Relaxed surfaces of Th3UC4 (Cmmm)

Miller indices refer to the conventional cell with roughly a = 7.3 Å, b = 10.4 Å, c = 3.7 Å. A slab's termination, or an adsorbate's site, needn't be the most stable one. Unless it was free, the lattice is the bulk crystal's, which may come from another functional.

A (010) slab (12 C, 9 Th and 3 U atoms), relaxed in PBEsol with the first 8 atoms held:
24
Lattice="3.6613 0 0 0 7.3252 0 0 0 28.7434" pbc="T T F"
U 0 0 12.98
C 1.831 1.605 12.98
Th 0 3.663 12.98
C 1.831 5.72 12.98
C 0 0 15.365
Th 1.831 1.831 15.564
Th 1.831 5.494 15.564
C 0 3.663 15.764
Th 0 0 7.737
C 1.831 2.128 7.83
U 0 3.663 7.786
C 1.831 5.197 7.83
C 0 3.663 10.016
C 0 0 10.068
Th 1.831 1.834 10.36
Th 1.831 5.492 10.36
Th 0 0 18.12
U 0 3.663 18.165
C 1.831 2.029 18.299
C 1.831 5.296 18.299
C 0 3.663 20.407
C 0 0 20.556
Th 1.831 1.835 20.728
Th 1.831 5.49 20.728

A (201) slab (16 C, 12 Th and 4 U atoms), relaxed in PBEsol with the first 16 atoms held:
32
Lattice="7.3174 0 0 0.013 7.3174 0 0 0 23.7085" pbc="T T F"
C 5.384 5.375 10.399
Th 0 0 10.56
Th 3.659 0 10.56
C 5.35 1.97 10.56
Th 0.007 3.659 10.56
U 3.665 3.659 10.56
C 1.98 5.347 10.56
C 1.946 1.943 10.72
C 3.553 3.546 12.989
C 3.518 0.142 13.149
U 1.833 1.83 13.149
Th 5.492 1.83 13.149
C 0.148 3.518 13.149
Th 1.84 5.489 13.149
Th 5.498 5.489 13.149
C 0.114 0.114 13.309
Th 5.482 1.833 7.99
C 7.146 3.856 8.047
Th 1.842 5.478 7.99
C 3.868 7.139 8.047
Th 1.838 1.835 8.13
U 5.502 5.492 8.059
C 7.143 7.13 8.105
C 3.707 3.7 8.281
C 1.792 1.789 15.428
Th 3.66 3.654 15.578
C 5.686 5.676 15.604
U 7.327 7.314 15.649
Th 3.656 0.01 15.719
C 5.67 1.633 15.662
Th 0.017 3.656 15.719
C 1.643 5.667 15.662
